Relaxed structures: Al0.125Ga0.875P/In0.375Al0.3125Ga0.3125P on Al0.25Ga0.75P(110)

Each layer is strained to the substrate's lattice, and an alloy is one quasirandom cell.

Bulk Al0.125Ga0.875P, strained in its (110) plane (2 Al, 14 Ga and 16 P atoms), relaxed in r2SCAN+rVV10:
32
Lattice="7.6962 0 0 0 10.884 0 0 0 7.6897" pbc="T T T"
P 1.924 4.084 0.961
P 5.772 4.083 0.962
Ga 3.849 5.444 0.963
Ga 7.695 5.444 0.963
P 1.925 9.522 0.961
P 5.772 9.519 0.963
Ga 3.85 10.88 0.962
Al 7.694 10.882 0.961
P 0 1.362 2.883
P 3.848 1.361 2.884
Ga 1.925 2.725 2.886
Ga 5.771 2.723 2.886
P 3.85 6.803 2.885
P 7.695 6.805 2.884
Ga 1.926 8.16 2.884
Ga 5.77 8.16 2.885
P 1.926 4.086 4.806
P 5.771 4.085 4.806
Ga -0.001 5.444 4.804
Ga 3.849 5.444 4.804
P 1.925 9.523 4.806
P 5.772 9.521 4.805
Ga 3.851 10.882 4.805
Ga 7.694 10.883 4.804
P 3.848 1.359 6.728
P 7.695 1.361 6.728
Al 1.923 2.722 6.726
Ga 5.77 2.722 6.727
P 0 6.803 6.728
P 3.848 6.801 6.727
Ga 1.926 8.161 6.728
Ga 5.77 8.161 6.728

Bulk In0.375Al0.3125Ga0.3125P, strained in its (110) plane (5 Al, 5 Ga, 6 In and 16 P atoms), relaxed in r2SCAN+rVV10:
32
Lattice="7.6962 0 0 0 10.884 0 0 0 8.094" pbc="T T T"
Al 3.922 0.004 1.015
In 7.62 0.04 1.01
P 5.683 3.922 1.017
P 2.016 4.15 1.013
Al 3.924 5.449 1.014
In 7.625 5.483 1.01
P 5.68 9.358 1.016
P 2.012 9.592 1.012
P 3.958 1.248 3.041
P 3.956 6.696 3.044
P 7.596 1.364 3.138
In 1.964 2.749 3.071
Ga 5.74 2.735 3.072
P 7.598 6.804 3.138
In 1.961 8.194 3.074
Ga 5.741 8.173 3.074
Al 3.904 0.03 5.057
Ga 7.612 0.02 5.054
P 5.75 4.035 5.059
P 1.929 4.259 5.056
Ga 3.91 5.468 5.056
Ga 7.621 5.46 5.054
P 5.744 9.477 5.059
P 1.922 9.709 5.056
P 7.596 1.365 6.973
In 1.966 2.749 7.045
P 7.598 6.804 6.972
In 1.965 8.193 7.042
P 3.963 1.243 7.079
Al 5.74 2.736 7.056
P 3.962 6.691 7.074
Al 5.742 8.176 7.051

A superlattice of the two layers (14 Al, 38 Ga, 12 In and 64 P atoms), relaxed in r2SCAN:
128
Lattice="7.6962 0 0 0 10.884 0 0 0 31.5674" pbc="T T T"
Ga 3.877 0.015 0.944
Al 7.664 0.015 0.949
P 5.769 4.062 0.921
Ga 3.874 5.458 0.937
P 5.771 9.501 0.92
P 1.921 4.164 1.033
Ga 7.664 5.455 0.954
P 1.922 9.609 1.038
P 3.855 1.388 2.864
P 7.689 1.391 2.864
Ga 1.926 2.746 2.896
Ga 5.77 2.746 2.875
P 3.855 6.828 2.86
P 7.689 6.832 2.865
Ga 1.927 8.183 2.896
Ga 5.77 8.185 2.872
Ga 0 0.024 4.786
Ga 3.849 0.023 4.79
P 1.926 4.107 4.812
P 5.771 4.112 4.792
Ga 0.001 5.469 4.788
Ga 3.848 5.469 4.788
P 1.925 9.545 4.812
P 5.772 9.55 4.791
P 0 1.386 6.712
P 3.849 1.383 6.718
Al 1.925 2.745 6.727
Ga 5.77 2.746 6.716
P 0 6.829 6.712
P 3.85 6.825 6.717
Ga 1.928 8.185 6.729
Ga 5.771 8.187 6.717
Ga 3.854 0.021 8.647
Al 7.695 0.022 8.634
P 1.926 4.109 8.644
P 5.774 4.103 8.647
Ga 3.853 5.468 8.647
Ga 7.695 5.467 8.633
P 1.926 9.549 8.645
P 5.775 9.542 8.649
P 0.002 1.381 10.556
P 3.851 1.389 10.571
Ga 1.926 2.747 10.563
Ga 5.776 2.746 10.58
P 0.001 6.822 10.555
P 3.852 6.829 10.574
Ga 1.927 8.183 10.562
Ga 5.775 8.184 10.578
Ga 0.003 0.02 12.479
Ga 3.853 0.019 12.488
P 1.935 4.106 12.481
P 5.768 4.112 12.507
Ga 0.004 5.463 12.476
Ga 3.851 5.464 12.492
P 1.935 9.547 12.477
P 5.769 9.551 12.504
P 0.001 1.448 14.343
P 0.003 6.889 14.342
P 3.861 1.332 14.446
Al 1.963 2.73 14.39
Ga 5.745 2.732 14.421
P 3.863 6.777 14.448
Ga 1.964 8.174 14.384
Ga 5.748 8.176 14.42
P 2.021 4.062 16.306
P 2.017 9.504 16.305
In 7.661 0.02 16.407
P 5.686 3.95 16.439
Al 3.889 5.435 16.417
In 7.663 5.464 16.407
P 5.685 9.387 16.441
Al 3.889 10.872 16.409
P 3.95 1.223 18.437
In 1.963 2.733 18.429
P 3.948 6.672 18.445
In 1.961 8.178 18.429
P 7.601 1.34 18.536
Ga 5.74 2.712 18.461
P 7.604 6.779 18.537
Ga 5.743 8.15 18.465
Al 3.902 0.006 20.449
P 1.929 4.232 20.427
P 1.922 9.683 20.425
Ga 7.613 10.879 20.45
P 5.749 4.008 20.452
Ga 3.909 5.444 20.451
Ga 7.622 5.435 20.451
P 5.743 9.451 20.452
P 7.595 1.337 22.37
In 1.966 2.724 22.423
Al 5.74 2.709 22.445
P 7.598 6.777 22.371
Al 5.743 8.149 22.441
In 1.965 8.17 22.419
P 3.962 1.218 22.467
P 3.961 6.667 22.465
In 7.62 0.016 24.504
P 5.683 3.899 24.495
P 2.015 4.121 24.491
Al 3.92 5.421 24.492
In 7.626 5.461 24.506
P 5.679 9.335 24.495
P 2.011 9.564 24.49
Al 3.918 10.86 24.493
P 3.958 1.22 26.517
Ga 5.738 2.712 26.545
P 3.955 6.668 26.518
Ga 5.739 8.15 26.548
P 7.594 1.343 26.634
In 1.964 2.723 26.555
P 7.596 6.784 26.638
In 1.962 8.17 26.558
Al 3.902 0.007 28.535
P 5.755 4.009 28.528
P 1.921 4.235 28.542
Ga 3.908 5.447 28.533
P 5.748 9.448 28.529
P 1.915 9.686 28.545
Ga 7.61 0 28.552
Ga 7.619 5.443 28.559
P 3.943 1.28 30.517
P 7.589 1.273 30.532
In 1.917 2.737 30.541
Al 5.767 2.723 30.525
P 3.94 6.725 30.513
P 7.592 6.716 30.537
In 1.916 8.182 30.542
Al 5.768 8.161 30.525
